Relaxed surfaces of WTi19Li9Na2B48 (P6/mmm)

Miller indices refer to the conventional cell with roughly a = 6.1 Å, c = 25.1 Å. A slab's termination, or an adsorbate's site, needn't be the most stable one. Unless it was free, the lattice is the bulk crystal's, which may come from another functional.

A (10-12) slab (144 B, 27 Li, 6 Na, 57 Ti and 3 W atoms), relaxed in r2SCAN with the first 100 atoms held:
237
Lattice="6.0522 0 0 0 27.3097 0 0 0 29.1968" pbc="T T F"
B 1.513 14.209 12.019
B 4.54 14.209 12.019
B 1.513 0.766 12.107
B 4.539 0.766 12.107
B 0 21.121 12.059
B 3.026 21.141 12.063
Ti 1.513 19.316 12.25
Ti 4.539 19.316 12.25
Li 1.513 5.748 12.286
Li 4.539 5.748 12.286
Li 0 12.508 12.258
Li 3.026 12.513 12.26
Ti 0 26.248 12.293
Ti 3.026 26.25 12.294
B 0 17.488 12.436
B 3.026 17.49 12.436
B 0 4.047 12.525
B 3.026 4.052 12.527
B 1.517 24.442 12.491
B 4.535 24.442 12.491
Na 0 8.96 12.675
B 1.513 17.155 13.243
B 4.54 17.155 13.243
B 1.513 3.712 13.332
B 4.539 3.712 13.332
B 0 24.106 13.3
B 3.026 24.089 13.288
Ti 0 15.337 13.434
Ti 3.026 15.334 13.433
Ti 0 1.916 13.531
Ti 3.026 1.913 13.53
Ti 1.513 22.28 13.482
Ti 4.539 22.28 13.482
B 1.513 13.538 13.632
B 4.54 13.538 13.632
B 1.513 0.096 13.721
B 4.539 0.096 13.721
B 0 20.471 13.676
B 3.026 20.454 13.664
Na 3.026 8.29 14.289
B 0 13.198 14.437
B 3.026 13.203 14.439
B 1.509 20.118 14.473
B 4.543 20.118 14.473
B 0 27.07 14.528
B 3.026 27.072 14.528
Li 0 4.737 14.704
Li 3.026 4.742 14.706
Li 1.513 11.502 14.678
Li 4.539 11.502 14.678
Ti 0 18.31 14.67
Ti 3.026 18.312 14.671
Ti 1.513 25.244 14.714
Ti 4.539 25.244 14.714
B 1.513 3.041 14.945
B 4.539 3.041 14.945
B 1.513 16.484 14.857
B 4.54 16.484 14.857
B 0 23.419 14.901
B 3.026 23.438 14.905
B 0 16.147 15.663
B 3.026 16.148 15.664
B 1.509 23.102 15.714
B 4.543 23.102 15.714
B 0 2.706 15.752
B 3.026 2.71 15.754
Li 0 7.619 15.902
Ti 1.513 14.331 15.854
Ti 4.539 14.331 15.854
Ti 0 21.274 15.902
W 3.026 21.274 15.902
Ti 1.513 0.908 15.95
Ti 4.539 0.908 15.95
B 0 12.532 16.052
B 3.026 12.528 16.05
B 1.509 19.446 16.09
B 4.543 19.446 16.09
B 0 26.401 16.141
B 3.026 26.399 16.14
B 1.513 12.197 16.859
B 4.539 12.197 16.859
B 0 19.129 16.903
B 3.026 19.11 16.899
B 1.513 26.064 16.947
B 4.54 26.064 16.947
Li 1.513 3.736 17.126
Li 4.539 3.736 17.126
Li 0 10.501 17.1
Li 3.026 10.497 17.098
Ti 1.513 17.304 17.09
Ti 4.539 17.304 17.09
Ti 0 24.238 17.134
Ti 3.026 24.236 17.133
B 0 15.478 17.276
B 3.026 15.476 17.276
B 1.509 22.43 17.331
B 4.543 22.43 17.331
B 0 2.04 17.367
B 3.026 2.036 17.365
Na 3.026 6.948 17.515
Li 3.026 14.717 7.424
Li 1.529 7.652 7.495
Li 4.523 7.652 7.495
Li 0 14.62 7.453
Ti 1.513 21.22 7.527
Ti 4.54 21.22 7.527
Ti 0 0.823 7.578
Ti 3.026 0.824 7.577
Na 3.026 11.052 7.562
B 0 19.579 7.666
B 3.026 19.581 7.667
B 1.515 26.48 7.697
B 4.538 26.48 7.697
B 0 6.035 7.907
B 3.026 6.017 7.894
B 1.513 5.614 8.333
B 4.539 5.614 8.333
B 1.513 19.144 8.323
B 4.539 19.144 8.323
B 0 26.031 8.328
B 3.026 26.04 8.344
Ti 0 17.36 8.644
Ti 3.026 17.366 8.65
Ti 1.51 24.298 8.691
Ti 4.543 24.298 8.691
B 1.513 2.059 8.845
B 4.539 2.059 8.845
Ti 0 3.883 8.761
Ti 3.026 3.883 8.765
B 1.513 15.628 8.817
B 4.54 15.628 8.817
B 0 22.464 8.782
B 3.026 22.48 8.793
Na 0 10.292 9.296
B 0 15.237 9.58
B 3.026 15.24 9.579
B 1.517 22.128 9.608
B 4.535 22.128 9.608
B 0 1.739 9.669
B 3.026 1.738 9.669
Li 1.528 13.545 9.825
Li 4.524 13.545 9.825
Ti 0 20.337 9.864
Ti 3.026 20.338 9.86
Ti 1.514 27.249 9.904
Ti 4.538 27.249 9.904
Li 0 6.799 9.962
Li 3.026 6.769 9.953
B 1.513 18.502 10.009
B 4.539 18.502 10.009
B 3.026 25.415 10.048
B 1.512 5.003 10.095
B 4.54 5.003 10.095
B 0 25.433 10.054
Li 3.026 9.67 10.813
B 0 18.16 10.813
B 3.026 18.16 10.813
B 0 4.707 10.905
B 3.026 4.7 10.904
B 1.517 25.106 10.861
B 4.535 25.106 10.861
Ti 1.513 16.345 11.017
Ti 4.54 16.345 11.017
W 0 23.281 11.027
Ti 3.026 23.278 11.044
Ti 1.512 2.874 11.101
Ti 4.54 2.874 11.101
B 0 14.544 11.202
B 3.026 14.554 11.206
B 0 1.09 11.31
B 3.026 1.09 11.31
B 1.516 21.47 11.263
B 4.536 21.47 11.263
B 1.511 15.153 18.093
B 4.542 15.153 18.093
B 0 22.073 18.121
B 1.514 1.725 18.187
B 4.539 1.725 18.187
Ti 0 13.338 18.231
Ti 3.026 13.345 18.232
B 3.026 22.085 18.154
Ti 1.514 20.276 18.273
Ti 4.538 20.276 18.273
Ti 0 27.217 18.328
Ti 3.026 27.219 18.33
B 1.516 11.544 18.476
B 4.537 11.544 18.476
B 0 18.451 18.513
B 3.026 18.467 18.523
B 1.513 25.395 18.579
B 4.54 25.395 18.579
Li 1.485 9.448 19.312
Li 4.568 9.448 19.312
B 0 11.228 19.29
B 3.026 11.235 19.294
B 1.53 18.115 19.335
B 4.522 18.115 19.335
Na 0 6.413 19.391
B 0 25.07 19.405
B 3.026 25.07 19.406
Ti 0 16.311 19.544
Ti 3.026 16.291 19.496
Ti 1.513 23.197 19.543
Ti 4.539 23.197 19.543
Li 0 2.677 19.55
Li 3.026 2.703 19.558
B 1.513 1.025 19.812
B 4.539 1.025 19.812
B 1.513 14.484 19.761
B 4.539 14.484 19.761
B 3.026 21.415 19.834
B 0 21.457 19.813
B 0 14.079 20.438
B 3.026 14.088 20.448
B 0 0.588 20.5
B 3.026 0.586 20.499
B 1.495 21.024 20.503
B 4.557 21.024 20.503
Ti 1.51 12.421 20.621
Ti 4.542 12.421 20.621
W 0 19.334 20.567
Ti 3.026 19.335 20.706
Ti 1.513 26.312 20.755
Ti 4.539 26.312 20.755
B 0 10.5 20.969
B 3.026 10.568 21.046
B 1.518 17.5 21.04
B 4.534 17.5 21.04
B 0 24.399 21.093
B 3.026 24.407 21.097
B 1.509 10.219 21.377
B 4.543 10.219 21.377
Li 3.026 8.44 21.543
B 3.026 17.238 21.505
B 0 17.337 21.541
B 1.514 24.16 21.549
B 4.539 24.16 21.549

A (10-13) slab (144 B, 27 Li, 6 Na, 57 Ti and 3 W atoms), relaxed in r2SCAN with the first 83 atoms held:
237
Lattice="6.0522 0 0 3.0261 29.7183 0 0 0 27.8676" pbc="T T F"
B 4.54 23.181 11.562
B 7.565 23.181 11.562
B 3.026 15.422 11.872
B 6.052 15.408 11.858
Li 3.026 2.379 11.975
Ti 4.539 17.239 11.975
Ti 7.565 17.239 11.975
B 3.026 19.07 12.092
B 6.052 19.055 12.078
B 1.513 11.296 12.388
B 4.539 11.296 12.388
Ti 3.026 13.128 12.5
Ti 6.052 13.13 12.502
B 3.026 26.351 12.509
B 6.052 26.354 12.512
B 4.535 14.944 12.601
B 7.569 14.944 12.601
Li 4.539 28.067 12.55
Li 7.565 28.067 12.55
B 3.026 7.203 12.923
B 6.052 7.198 12.921
Ti 1.513 9.009 13.021
Ti 4.539 9.009 13.021
B 4.54 22.257 13.045
B 7.565 22.257 13.045
B 3.026 10.832 13.128
B 6.052 10.834 13.129
Ti 3.026 24.084 13.155
Ti 6.052 24.081 13.153
B 4.54 25.888 13.25
B 7.565 25.888 13.25
Na 6.052 1.455 13.458
Li 3.026 5.028 13.626
Li 6.052 5.024 13.624
B 3.026 18.131 13.561
B 6.052 18.15 13.568
B 1.513 6.74 13.665
B 4.54 6.74 13.665
Ti 4.539 19.962 13.673
Ti 7.565 19.962 13.673
B 3.026 21.794 13.787
B 6.052 21.796 13.787
B 1.517 14.018 14.087
B 4.535 14.018 14.087
Ti 3.026 15.852 14.199
W 6.052 15.852 14.199
B 4.535 17.686 14.311
B 7.569 17.686 14.311
B 3.026 9.91 14.611
B 6.052 9.908 14.61
Ti 1.513 11.742 14.724
Ti 4.539 11.742 14.724
B 4.54 24.964 14.733
B 7.565 24.964 14.733
B 3.026 13.573 14.837
B 6.052 13.554 14.83
Li 3.026 26.676 14.771
Li 6.052 26.68 14.774
Na 3.026 0.531 14.94
B 1.513 5.816 15.147
B 4.54 5.816 15.147
Ti 3.026 7.62 15.243
Ti 6.052 7.623 15.244
B 3.026 20.872 15.27
B 6.052 20.87 15.268
B 1.513 9.447 15.352
B 4.54 9.447 15.352
Ti 4.539 22.695 15.377
Ti 7.565 22.695 15.377
B 3.026 24.501 15.475
B 6.052 24.506 15.477
Li 1.513 3.637 15.848
Li 4.539 3.637 15.848
B 4.535 16.76 15.797
B 7.569 16.76 15.797
B 6.052 5.35 15.886
B 3.026 5.353 15.889
Ti 3.026 18.576 15.897
Ti 6.052 18.574 15.896
B 4.539 20.408 16.01
B 7.566 20.408 16.01
B 3.026 12.634 16.305
B 6.052 12.649 16.319
Li 6.052 3.597 7.087
B 3.026 18.277 7.484
B 6.052 18.293 7.5
Ti 4.537 20.035 7.571
Ti 7.568 20.035 7.571
B 3.026 21.698 7.674
B 6.052 21.701 7.677
Li 1.519 1.01 8.049
Li 4.533 1.01 8.049
B 1.514 14.21 8.018
B 4.538 14.21 8.018
B 4.539 17.73 8.007
B 7.565 17.73 8.007
Ti 3.026 15.917 8.092
Ti 6.052 15.91 8.085
B 3.026 29.066 8.275
B 6.052 29.056 8.278
B 3.026 10.175 8.581
B 6.052 10.175 8.581
Ti 1.513 11.807 8.591
Ti 4.539 11.807 8.591
B 6.052 13.65 8.565
B 3.026 13.652 8.573
B 4.538 28.606 8.645
B 7.567 28.606 8.645
B 4.539 25.122 8.685
B 7.566 25.122 8.685
Ti 3.026 26.768 8.753
Ti 6.052 26.772 8.757
Na 3.026 4.067 8.866
Li 3.026 7.927 9.139
Li 6.052 7.902 9.134
B 1.513 9.611 9.182
B 4.539 9.611 9.182
B 3.026 20.893 9.157
B 6.052 20.877 9.156
Ti 4.541 22.687 9.16
Ti 7.563 22.687 9.16
B 3.026 24.552 9.227
B 6.052 24.552 9.228
B 4.54 16.807 9.607
B 7.564 16.807 9.607
W 3.026 18.617 9.785
Ti 6.052 18.62 9.785
B 4.544 20.44 9.89
B 7.561 20.44 9.89
B 3.026 12.71 10.138
B 6.052 12.712 10.137
Ti 1.515 14.534 10.305
Ti 4.537 14.534 10.305
B 4.538 27.678 10.251
B 7.566 27.678 10.251
Na 6.052 3.215 10.418
B 3.026 16.335 10.368
B 6.052 16.352 10.368
Li 3.026 29.472 10.436
Li 6.052 29.47 10.437
B 1.513 8.599 10.663
B 4.54 8.599 10.663
Ti 3.026 10.415 10.829
Ti 6.052 10.411 10.826
B 3.026 23.61 10.78
B 6.052 23.61 10.78
B 1.513 12.241 10.892
B 4.539 12.241 10.892
Ti 4.54 25.427 10.965
Ti 7.565 25.427 10.965
B 6.052 27.249 11.011
B 3.026 27.256 11.013
Li 1.521 6.424 11.391
Li 4.531 6.424 11.391
B 3.026 8.133 11.42
B 6.052 8.131 11.419
B 4.541 19.528 11.367
B 7.563 19.528 11.367
Ti 3.026 21.343 11.46
Ti 6.052 21.343 11.464
Ti 1.516 14.461 16.413
Ti 4.536 14.461 16.413
B 3.026 16.276 16.499
B 6.052 16.289 16.511
Li 3.026 29.273 16.616
B 1.513 8.555 16.853
B 4.539 8.555 16.853
Ti 3.026 10.371 16.918
Ti 6.052 10.369 16.906
B 3.026 23.564 16.98
B 6.052 23.568 16.982
Li 4.526 25.27 17.008
Li 7.578 25.27 17.008
B 1.508 12.187 17.083
B 4.544 12.187 17.083
B 3.026 4.465 17.393
B 6.052 4.473 17.397
Ti 1.512 6.293 17.429
Ti 4.54 6.293 17.429
B 4.539 19.455 17.506
B 7.566 19.455 17.506
B 3.026 8.113 17.611
B 6.052 8.107 17.607
Ti 3.026 21.281 17.567
Ti 6.052 21.283 17.569
B 4.54 23.093 17.737
B 7.565 23.093 17.737
Li 3.026 2.248 17.969
Li 6.052 2.269 17.975
B 3.026 15.39 17.975
B 6.052 15.358 17.964
Na 6.052 28.445 18.01
Ti 4.541 17.167 18.078
Ti 7.563 17.167 18.078
B 1.514 4.057 18.162
B 4.538 4.057 18.162
B 3.026 18.982 18.257
B 6.052 18.98 18.256
B 1.512 11.27 18.678
B 4.541 11.27 18.678
W 3.026 13.119 18.69
Ti 6.052 13.092 18.682
B 4.543 14.918 18.698
B 7.561 14.918 18.698
Ti 1.51 9.043 19.123
Ti 4.542 9.043 19.123
B 3.026 7.197 19.167
B 6.052 7.201 19.171
B 3.026 10.748 19.245
B 6.052 10.712 19.22
B 4.539 22.072 19.216
B 7.565 22.072 19.216
Li 3.026 23.75 19.258
Li 6.052 23.77 19.269
Na 3.026 27.522 19.647
Ti 3.026 4.976 19.657
Ti 6.052 4.976 19.654
B 1.513 6.654 19.717
B 4.539 6.654 19.717
B 1.513 3.153 19.781
B 4.539 3.153 19.781
B 3.026 18.016 19.824
B 6.052 18.011 19.824
Ti 4.541 19.872 19.807
Ti 7.564 19.872 19.807
B 3.026 21.503 19.817
B 6.052 21.505 19.817
B 3.026 2.676 20.121
B 6.052 2.688 20.134
B 1.527 14.026 20.149
B 4.525 14.026 20.149
Li 1.501 1.004 20.239
Li 4.552 1.004 20.239
Ti 3.026 15.703 20.288
Ti 6.052 15.683 20.288
B 4.538 17.46 20.36
B 7.566 17.46 20.36

A (10-12) slab (144 B, 27 Li, 6 Na, 57 Ti and 3 W atoms), relaxed in r2SCAN with the first 100 atoms held:
237
Lattice="6.0522 0 0 0 27.3097 0 0 0 29.3397" pbc="T T F"
B 1.513 0.766 12.25
B 4.539 0.766 12.25
B 1.513 14.209 12.162
B 4.54 14.209 12.162
B 0 21.121 12.202
B 3.026 21.141 12.206
Li 1.513 5.748 12.429
Li 4.539 5.748 12.429
Li 0 12.508 12.401
Li 3.026 12.513 12.403
Ti 1.513 19.316 12.393
Ti 4.539 19.316 12.393
Ti 0 26.248 12.436
Ti 3.026 26.25 12.437
B 0 17.488 12.579
B 3.026 17.49 12.579
B 1.517 24.442 12.634
B 4.535 24.442 12.634
B 0 4.047 12.668
B 3.026 4.052 12.67
Na 0 8.96 12.818
B 1.513 17.155 13.386
B 4.54 17.155 13.386
B 0 24.106 13.443
B 3.026 24.089 13.431
B 1.513 3.712 13.474
B 4.539 3.712 13.474
Ti 0 15.337 13.577
Ti 3.026 15.334 13.576
Ti 1.513 22.28 13.625
Ti 4.539 22.28 13.625
Ti 0 1.916 13.674
Ti 3.026 1.913 13.673
B 1.513 13.538 13.775
B 4.54 13.538 13.775
B 0 20.471 13.819
B 3.026 20.454 13.807
B 1.513 0.096 13.864
B 4.539 0.096 13.864
Na 3.026 8.29 14.432
B 0 13.198 14.58
B 3.026 13.203 14.582
B 1.509 20.118 14.616
B 4.543 20.118 14.616
B 0 27.07 14.67
B 3.026 27.072 14.671
Li 0 4.737 14.847
Li 3.026 4.742 14.849
Li 1.513 11.502 14.821
Li 4.539 11.502 14.821
Ti 0 18.31 14.813
Ti 3.026 18.312 14.814
Ti 1.513 25.244 14.857
Ti 4.539 25.244 14.857
B 1.513 16.484 15
B 4.54 16.484 15
B 0 23.419 15.044
B 3.026 23.438 15.048
B 1.513 3.041 15.088
B 4.539 3.041 15.088
B 0 16.147 15.806
B 3.026 16.148 15.807
B 0 2.706 15.895
B 3.026 2.71 15.896
B 1.509 23.102 15.856
B 4.543 23.102 15.856
Li 0 7.619 16.045
Ti 1.513 14.331 15.997
Ti 4.539 14.331 15.997
Ti 0 21.274 16.045
W 3.026 21.274 16.045
Ti 1.513 0.908 16.093
Ti 4.539 0.908 16.093
B 0 12.532 16.195
B 3.026 12.528 16.193
B 1.509 19.446 16.233
B 4.543 19.446 16.233
B 0 26.401 16.284
B 3.026 26.399 16.283
B 1.513 12.197 17.002
B 4.539 12.197 17.002
B 0 19.129 17.045
B 3.026 19.11 17.042
B 1.513 26.064 17.09
B 4.54 26.064 17.09
Li 0 10.501 17.243
Li 3.026 10.497 17.241
Ti 1.513 17.304 17.233
Ti 4.539 17.304 17.233
Li 1.513 3.736 17.269
Li 4.539 3.736 17.269
Ti 0 24.238 17.277
Ti 3.026 24.236 17.276
B 0 15.478 17.419
B 3.026 15.476 17.419
B 0 2.04 17.51
B 3.026 2.036 17.508
B 1.509 22.43 17.474
B 4.543 22.43 17.474
Na 3.026 6.948 17.658
B 1.512 2.61 7.48
Li 6.051 14.627 7.592
Li 3.026 14.731 7.562
Ti 0.045 0.918 7.667
Ti 2.982 0.918 7.666
Na 3.03 11.089 7.686
Ti 1.513 21.23 7.667
Ti 4.539 21.231 7.668
Li 1.532 7.748 7.834
Li 4.521 7.734 7.831
B 0 19.587 7.808
B 3.026 19.589 7.809
B 4.538 26.546 7.839
B 1.515 26.51 7.871
B 3.028 6.047 8.107
B 6.051 6.061 8.112
B 1.513 5.644 8.486
B 4.54 5.638 8.487
B 1.513 19.155 8.467
B 4.539 19.154 8.465
B 3.029 26.081 8.493
B 6.049 26.075 8.482
Ti 0.035 3.814 8.794
Ti 2.991 3.812 8.796
Ti 0 17.367 8.787
Ti 3.027 17.373 8.792
Ti 1.51 24.319 8.833
Ti 4.543 24.314 8.821
B 0 22.478 8.923
B 3.026 22.495 8.935
B 4.539 2.047 9.008
B 1.513 15.636 8.96
B 4.539 15.636 8.959
B 1.513 2.033 9.062
Na 0.003 10.373 9.466
B 0 15.244 9.722
B 3.026 15.247 9.721
B 3.042 1.729 9.842
B 6.036 1.73 9.843
B 1.517 22.14 9.75
B 4.535 22.141 9.75
Li 1.528 13.553 9.965
Li 4.524 13.554 9.965
Ti 0 20.346 10.005
Ti 3.026 20.347 10.001
Ti 1.514 27.244 10.067
Ti 4.538 27.243 10.056
B 1.513 4.993 10.214
B 4.54 4.982 10.206
Li 3.033 6.779 10.175
Li 6.046 6.812 10.167
B 1.513 18.508 10.151
B 4.539 18.508 10.151
B 3.027 25.427 10.185
B 6.051 25.444 10.192
Li 3.031 9.696 10.904
B 3.027 4.69 11.024
B 6.051 4.697 11.026
B 0 18.164 10.955
B 3.026 18.164 10.955
B 1.517 25.108 11.004
B 4.535 25.106 10.998
Ti 1.512 2.889 11.246
Ti 4.54 2.885 11.249
Ti 1.513 16.349 11.16
Ti 4.54 16.347 11.159
W 0 23.286 11.17
Ti 3.026 23.282 11.187
B 0 14.547 11.345
B 3.026 14.556 11.348
B 1.516 21.473 11.404
B 4.536 21.473 11.404
B 3.029 1.091 11.462
B 6.05 1.09 11.462
B 1.511 15.151 18.235
B 4.542 15.151 18.234
B 1.513 1.711 18.332
B 4.539 1.711 18.332
B 3.028 22.106 18.319
B 6.05 22.095 18.288
Ti 0 13.337 18.374
Ti 3.026 13.344 18.374
Ti 1.513 20.274 18.409
Ti 4.539 20.279 18.412
Ti 0.002 27.21 18.464
Ti 3.024 27.213 18.467
B 1.515 11.542 18.618
B 4.537 11.542 18.618
B 0.001 18.453 18.657
B 3.026 18.47 18.667
B 1.513 25.392 18.694
B 4.539 25.389 18.706
B 0 11.226 19.432
B 3.026 11.233 19.436
Li 1.485 9.445 19.454
Li 4.566 9.446 19.455
B 1.53 18.113 19.478
B 4.523 18.114 19.477
B 3.036 25.062 19.528
B 6.042 25.06 19.527
Na 0 6.42 19.553
Ti 3.03 16.289 19.639
Li 6.051 2.633 19.714
Li 3.027 2.657 19.722
Ti 6.051 16.308 19.681
Ti 1.515 23.23 19.719
Ti 4.537 23.241 19.723
B 1.513 0.975 19.945
B 1.513 14.484 19.903
B 4.54 14.483 19.904
B 4.539 0.976 19.964
B 3.031 21.425 19.994
B 6.047 21.475 19.983
B 3.032 0.524 20.64
B 6.046 0.526 20.641
B 0 14.077 20.58
B 3.026 14.084 20.589
B 1.498 20.983 20.632
B 4.556 21.008 20.637
W 0.003 19.339 20.708
Ti 1.51 12.419 20.763
Ti 4.542 12.419 20.764
Ti 3.027 19.336 20.844
Ti 4.539 26.209 20.904
Ti 1.513 26.259 20.897
B 0 10.498 21.111
B 0.055 24.417 21.131
B 2.973 24.421 21.134
B 3.026 10.568 21.188
B 1.517 17.494 21.183
B 4.534 17.485 21.175
B 1.509 10.218 21.52
B 4.543 10.217 21.52
B 3.025 17.234 21.645
Li 3.025 8.44 21.689
B 6.051 17.334 21.679
B 1.515 24.186 21.717

A (10-12) slab (144 B, 27 Li, 6 Na, 57 Ti and 3 W atoms), relaxed in r2SCAN:
237
Lattice="6.0522 0 0 0 27.3097 0 0 0 29.3397" pbc="T T F"
B 1.456 17.463 7.641
B 4.483 17.474 7.635
Ti 4.472 26.342 7.593
Ti 2.964 5.891 7.769
Ti 5.993 5.891 7.769
B 2.983 24.687 7.758
B 5.978 24.695 7.775
B 1.452 4.246 7.916
B 4.478 4.252 7.919
Na 4.489 11.941 7.964
B 2.97 17.306 8.081
B 5.994 17.303 8.079
B 4.485 24.2 8.286
B 1.457 24.322 8.34
Li 1.456 15.429 8.487
Li 4.482 15.473 8.505
B 2.966 3.804 8.562
B 5.991 3.805 8.564
Ti 2.956 22.495 8.626
Ti 6.009 22.487 8.624
Li 2.958 8.724 8.739
Li 6 8.724 8.74
Ti 1.447 2.028 8.839
B 1.458 20.776 8.784
B 4.482 20.796 8.783
B 2.984 0.263 8.926
B 5.974 0.258 8.923
Ti 4.481 2.02 8.855
B 1.453 6.988 9.042
B 4.479 6.992 9.046
B 2.971 20.342 9.431
B 5.996 20.338 9.423
Ti 1.458 18.534 9.666
Ti 4.482 18.53 9.665
B 1.453 27.206 9.666
B 4.485 27.212 9.739
Li 1.463 11.666 9.781
B 2.969 16.649 9.781
B 5.996 16.648 9.78
B 2.967 6.741 9.865
B 5.991 6.74 9.865
W 2.956 25.428 9.892
Ti 6.011 25.423 9.891
B 1.457 23.584 10.008
B 4.487 23.572 10.011
Ti 1.453 4.956 10.129
Ti 4.479 4.954 10.129
B 2.964 3.138 10.232
B 5.994 3.14 10.234
B 1.456 16.328 10.588
B 4.482 16.328 10.59
Li 2.971 14.603 10.825
Li 5.993 14.602 10.825
B 2.968 23.234 10.82
B 5.999 23.252 10.821
B 1.454 2.808 11.039
B 4.48 2.809 11.042
Ti 1.459 21.437 11.01
Ti 4.482 21.44 11.004
B 2.971 19.625 11.088
B 5.996 19.625 11.086
Ti 2.96 0.994 11.196
Ti 6 1 11.2
Li 1.453 7.774 11.203
Na 4.491 10.995 11.236
Li 4.479 7.766 11.254
B 1.456 26.528 11.345
B 4.486 26.521 11.358
B 2.966 6.097 11.518
B 5.993 6.098 11.518
B 1.457 19.254 11.879
B 4.483 19.252 11.878
Ti 2.968 17.43 12.02
Ti 5.997 17.427 12.019
B 5.999 26.148 12.129
B 2.968 26.166 12.148
B 1.456 15.635 12.199
B 4.482 15.629 12.198
B 1.454 5.76 12.325
B 4.48 5.756 12.324
Ti 1.456 24.35 12.283
Ti 4.48 24.347 12.285
B 2.969 22.548 12.435
B 5.997 22.535 12.421
Ti 2.966 3.947 12.5
Ti 5.994 3.944 12.499
B 1.455 2.127 12.653
B 4.481 2.124 12.654
B 2.969 15.276 13.004
B 5.994 15.277 13.005
Na 1.465 10.327 13.054
Li 1.455 13.592 13.197
Li 4.481 13.578 13.239
B 1.46 22.17 13.212
B 4.48 22.169 13.21
Ti 2.97 20.36 13.358
Ti 5.996 20.362 13.36
B 2.969 1.778 13.453
B 5.994 1.779 13.452
B 1.456 18.538 13.49
B 4.482 18.536 13.489
Ti 1.456 27.272 13.6
Ti 4.481 27.273 13.594
Li 2.968 6.757 13.716
Li 5.992 6.757 13.716
B 2.969 25.451 13.736
B 5.997 25.471 13.738
B 4.481 5.047 13.929
B 1.454 5.054 13.934
B 2.969 18.181 14.285
B 5.995 18.183 14.286
Ti 1.455 16.367 14.441
Ti 4.481 16.367 14.443
B 1.46 25.109 14.526
B 4.48 25.109 14.526
B 2.967 14.567 14.604
B 5.994 14.565 14.604
B 2.967 4.695 14.736
B 5.994 4.697 14.736
Li 4.489 9.631 14.67
Ti 2.97 23.286 14.67
W 5.996 23.286 14.67
B 1.46 21.463 14.814
B 4.48 21.463 14.814
Ti 1.455 2.895 14.899
Ti 4.481 2.895 14.897
B 2.969 1.081 15.055
B 5.995 1.079 15.054
B 1.454 14.208 15.406
B 4.481 14.215 15.41
Li 2.968 12.505 15.623
Li 5.992 12.505 15.623
B 2.969 21.121 15.604
B 5.997 21.101 15.602
Ti 1.456 19.3 15.74
Ti 4.481 19.299 15.746
B 1.456 0.724 15.849
B 4.482 0.726 15.85
B 2.969 17.484 15.887
B 5.994 17.483 15.888
Ti 2.97 26.212 15.982
Ti 5.996 26.209 15.98
Li 1.455 5.67 16.142
Li 4.481 5.684 16.101
B 1.46 24.402 16.128
B 4.48 24.402 16.129
B 2.969 3.986 16.335
B 5.994 3.985 16.335
Na 1.465 8.935 16.286
B 1.455 17.135 16.686
B 4.481 17.138 16.686
Ti 2.966 15.315 16.839
Ti 5.994 15.318 16.841
B 2.969 24.024 16.905
B 5.997 24.036 16.919
B 1.454 13.502 17.015
B 4.48 13.506 17.016
B 1.456 3.627 17.141
B 4.482 3.633 17.142
Ti 1.456 22.222 17.056
Ti 4.48 22.225 17.054
B 2.968 20.406 17.191
B 5.999 20.424 17.211
Ti 2.968 1.832 17.32
Ti 5.997 1.835 17.321
B 1.457 0.008 17.46
B 4.483 0.01 17.462
B 2.966 13.165 17.822
B 5.993 13.164 17.822
B 1.456 20.044 17.995
B 4.486 20.05 17.982
Na 4.491 8.267 18.104
Li 1.453 11.488 18.136
Li 4.479 11.496 18.086
Ti 2.96 18.268 18.143
Ti 6 18.262 18.14
B 1.454 16.454 18.301
B 4.48 16.453 18.297
Ti 1.459 25.135 18.329
Ti 4.482 25.132 18.336
B 2.971 26.946 18.251
B 5.996 26.947 18.253
Li 2.971 4.659 18.514
Li 5.993 4.66 18.515
B 2.968 23.337 18.519
B 5.999 23.32 18.519
B 4.482 2.935 18.749
B 1.456 2.934 18.751
B 2.964 16.124 19.108
B 5.994 16.122 19.105
Ti 1.453 14.306 19.21
Ti 4.479 14.308 19.211
B 1.457 22.988 19.332
B 4.487 23 19.328
W 2.956 21.143 19.448
Ti 6.011 21.149 19.448
B 2.967 12.521 19.474
B 5.991 12.522 19.474
B 2.969 2.613 19.559
B 5.996 2.614 19.559
Li 1.463 7.596 19.558
B 4.485 19.36 19.601
Ti 1.458 0.728 19.674
Ti 4.482 0.732 19.675
B 1.453 19.365 19.674
B 2.971 26.23 19.909
B 5.996 26.233 19.917
B 1.453 12.274 20.297
B 4.479 12.27 20.294
B 2.984 18.999 20.414
B 5.974 19.004 20.417
Ti 1.447 17.234 20.501
Ti 4.481 17.242 20.484
Li 2.958 10.538 20.6
Li 6 10.538 20.6
B 1.458 25.795 20.556
B 4.482 25.776 20.556
Ti 2.956 24.076 20.714
Ti 6.009 24.084 20.716
Li 4.482 3.789 20.834
B 2.966 15.458 20.778
B 5.991 15.457 20.776
Li 1.456 3.833 20.852
B 1.457 22.25 20.999
B 4.485 22.372 21.054
B 2.97 1.956 21.259
B 5.994 1.959 21.26
Na 4.489 7.321 21.376
B 1.452 15.016 21.424
B 4.478 15.01 21.421
Ti 2.964 13.371 21.571
Ti 5.993 13.371 21.57
B 2.983 21.884 21.582
B 5.978 21.876 21.564
B 1.456 1.799 21.698
B 4.483 1.788 21.705
Ti 4.472 20.229 21.746
